Relaxed crystal structures

AlSeBr (P21/c), relaxed in r2SCAN+D4:
{"group": "P2_1/c", "cell": {"a": 7.632, "b": 6.749, "c": 7.327, "beta": 116.57}, "sites": [["Al", "4e", 0.0671, 0.1895, 0.4133], ["Se", "4e", 0.1396, 0.6612, 0.9116], ["Br", "4e", 0.3495, 0.1487, 0.1099]]}

AlOBr (Pca21), relaxed in r2SCAN+D4:
{"group": "Pca2_1", "cell": {"a": 5.578, "b": 8.718, "c": 4.961}, "sites": [["Al", "4a", 0.4084, 0.0899, 0.2815], ["O", "4a", 0.3718, 0.0345, 0.6268], ["Br", "4a", 0.5041, 0.331, 0.179]]}

LuOBr (P4/nmm), relaxed in r2SCAN+D4:
{"group": "P4/nmm", "origin": 2, "cell": {"a": 3.748, "c": 8.439}, "sites": [["Lu", "2c", 0.25, 0.25, 0.1311], ["O", "2a", 0.75, 0.25, 0], ["Br", "2c", 0.25, 0.25, 0.6744]]}

LuOBr (Pmmn), relaxed in r2SCAN+D4:
{"group": "Pmmn", "origin": 2, "cell": {"a": 3.727, "b": 4.088, "c": 8.98}, "sites": [["Lu", "2b", 0.25, 0.75, 0.1121], ["O", "2a", 0.25, 0.25, 0.0274], ["Br", "2a", 0.25, 0.25, 0.6613]]}

AlOBr (P21/c), relaxed in r2SCAN+D4:
{"group": "P2_1/c", "cell": {"a": 9.989, "b": 5.391, "c": 5.5, "beta": 120.62}, "sites": [["Al", "4e", -0.0987, 0.099, 0.2498], ["O", "4e", 0.0389, 0.8438, 0.3858], ["Br", "4e", 0.3316, 0.4809, 0.6059]]}

AcOBr (P4/nmm), relaxed in r2SCAN+D4:
{"group": "P4/nmm", "origin": 2, "cell": {"a": 4.293, "c": 7.471}, "sites": [["Ac", "2c", 0.25, 0.25, 0.1667], ["O", "2a", 0.75, 0.25, 0], ["Br", "2c", 0.25, 0.25, 0.634]]}

YbBrF (P4/nmm), relaxed in r2SCAN+D4:
{"group": "P4/nmm", "origin": 2, "cell": {"a": 3.879, "c": 7.931}, "sites": [["Yb", "2c", 0.25, 0.25, 0.1745], ["F", "2a", 0.75, 0.25, 0], ["Br", "2c", 0.25, 0.25, 0.6628]]}

YOBr (I4/mmm), relaxed in r2SCAN+D4:
{"group": "I4/mmm", "cell": {"a": 3.821, "c": 19.099}, "sites": [["Y", "4e", 0, 0, 0.3092], ["O", "4d", 0, 0.5, 0.25], ["Br", "4e", 0, 0, 0.1039]]}
